Relaxed surfaces of PtSn (P63/mmc)

Miller indices refer to the conventional cell with roughly a = 4.1 Å, c = 5.5 Å. A slab's termination, or an adsorbate's site, needn't be the most stable one. Unless it was free, the lattice is the bulk crystal's, which may come from another functional.

A (10-10) slab (8 Pt and 8 Sn atoms), relaxed in r2SCAN:
16
Lattice="4.1375 0 0 0 5.4749 0 0 0 27.4184" pbc="T T F"
Sn 0 4.106 7.313
Pt 2.069 0 8.45
Pt 2.069 2.737 8.45
Sn 0 1.369 9.504
Sn 2.069 4.106 10.771
Pt 0 0.011 11.915
Pt 0 2.727 11.915
Sn 2.069 1.369 13.124
Sn 0 4.106 14.295
Pt 2.069 2.748 15.503
Pt 2.069 5.464 15.503
Sn 0 1.369 16.647
Sn 2.069 4.106 17.914
Pt 0 0 18.969
Pt 0 2.738 18.969
Sn 2.069 1.369 20.105

A (21-30) slab (16 Pt and 16 Sn atoms), relaxed in r2SCAN:
32
Lattice="5.4749 0 0 0 10.9468 0 0 0 24.6631" pbc="T T F"
Sn 4.106 10.064 7.253
Pt 2.738 7.814 7.787
Pt 5.474 7.814 7.787
Sn 1.369 5.507 8.004
Sn 4.106 3.042 8.5
Pt 0.013 0.722 8.968
Pt 2.724 0.722 8.968
Sn 1.369 9.364 9.448
Sn 4.106 7.02 9.905
Pt 0 4.682 10.27
Pt 2.737 4.682 10.27
Sn 1.369 2.337 10.674
Sn 4.106 10.945 11.175
Pt 2.746 8.598 11.711
Pt 5.467 8.598 11.711
Sn 1.369 6.231 12.117
Sn 4.106 3.934 12.546
Pt 0.008 1.567 12.952
Pt 2.729 1.567 12.952
Sn 1.369 10.167 13.488
Sn 4.106 7.828 13.989
Pt 0 5.483 14.393
Pt 2.738 5.483 14.393
Sn 1.369 3.145 14.758
Sn 4.106 0.801 15.215
Pt 2.751 9.443 15.695
Pt 5.462 9.443 15.695
Sn 1.369 7.123 16.163
Sn 4.106 4.658 16.659
Pt 0.001 2.351 16.876
Pt 2.737 2.351 16.876
Sn 1.369 0.101 17.41

A (11-20) slab (14 Pt and 14 Sn atoms), relaxed in r2SCAN:
28
Lattice="5.4749 0 0 0 7.1664 0 0 0 26.6925" pbc="T T F"
Sn 1.369 1.278 7.126
Sn 4.106 5.889 7.126
Pt 0 3.583 7.313
Pt 2.737 3.583 7.313
Pt 0 0 9.17
Pt 2.737 0 9.17
Sn 4.106 2.371 9.23
Sn 1.369 4.796 9.23
Sn 1.369 1.185 11.263
Pt 0 3.583 11.29
Pt 2.737 3.583 11.29
Sn 4.106 5.981 11.263
Pt 0 0 13.346
Pt 2.737 0 13.346
Sn 4.106 2.383 13.346
Sn 1.369 4.783 13.346
Sn 1.369 1.185 15.43
Pt 0 3.583 15.402
Pt 2.737 3.583 15.402
Sn 4.106 5.981 15.43
Pt 0 0 17.522
Pt 2.737 0 17.522
Sn 4.106 2.371 17.462
Sn 1.369 4.796 17.462
Pt 0 3.583 19.38
Pt 2.737 3.583 19.38
Sn 1.369 1.278 19.566
Sn 4.106 5.889 19.566

A (20-21) slab (28 Pt and 28 Sn atoms), relaxed in r2SCAN:
56
Lattice="8.275 0 0 2.0688 11.5212 0 0 0 26.1992" pbc="T T F"
Sn 2.074 4.228 7.455
Sn 6.204 4.214 7.456
Pt 2.067 11.469 7.555
Pt 8.281 2.578 8.092
Pt 4.136 2.537 8.168
Sn 2.153 0.885 8.688
Sn 6.127 0.894 8.691
Sn 2.07 9.317 8.928
Pt 4.145 5.173 8.958
Pt 8.27 5.182 8.951
Sn 6.208 9.335 8.968
Pt 4.119 7.759 9.754
Pt 8.297 7.769 9.761
Sn 2.065 6.121 10.409
Sn 6.213 6.166 10.403
Pt 4.166 10.386 10.515
Pt 8.249 10.394 10.518
Sn 8.273 3.104 10.707
Sn 4.141 3.134 10.761
Pt 2.065 1.454 11.425
Pt 6.211 1.459 11.441
Sn 2.068 11.267 12.057
Sn 6.208 11.302 12.081
Pt 2.059 4.077 12.243
Pt 6.22 4.097 12.228
Sn 4.135 8.365 12.38
Sn 8.275 8.361 12.379
Pt 2.069 6.69 13.092
Pt 6.206 6.692 13.108
Sn 4.14 5.016 13.819
Sn 8.275 5.021 13.82
Pt 2.055 9.284 13.971
Pt 6.216 9.304 13.956
Sn 2.067 2.08 14.118
Sn 6.207 2.114 14.143
Pt 4.141 0.406 14.774
Pt 8.27 0.401 14.758
Sn 4.134 10.248 15.439
Sn 8.277 10.277 15.492
Pt 4.109 2.996 15.684
Pt 8.301 2.987 15.681
Sn 2.062 7.215 15.796
Sn 6.21 7.261 15.79
Pt 4.156 5.622 16.445
Pt 8.253 5.612 16.438
Sn 2.067 4.046 17.231
Pt 4.13 8.208 17.241
Pt 8.28 8.199 17.248
Sn 6.205 4.064 17.271
Sn 4.054 0.975 17.511
Sn 8.355 0.966 17.508
Pt 4.139 10.844 18.031
Pt 8.269 10.804 18.108
Pt 6.208 1.913 18.644
Sn 2.071 9.167 18.743
Sn 6.201 9.154 18.744
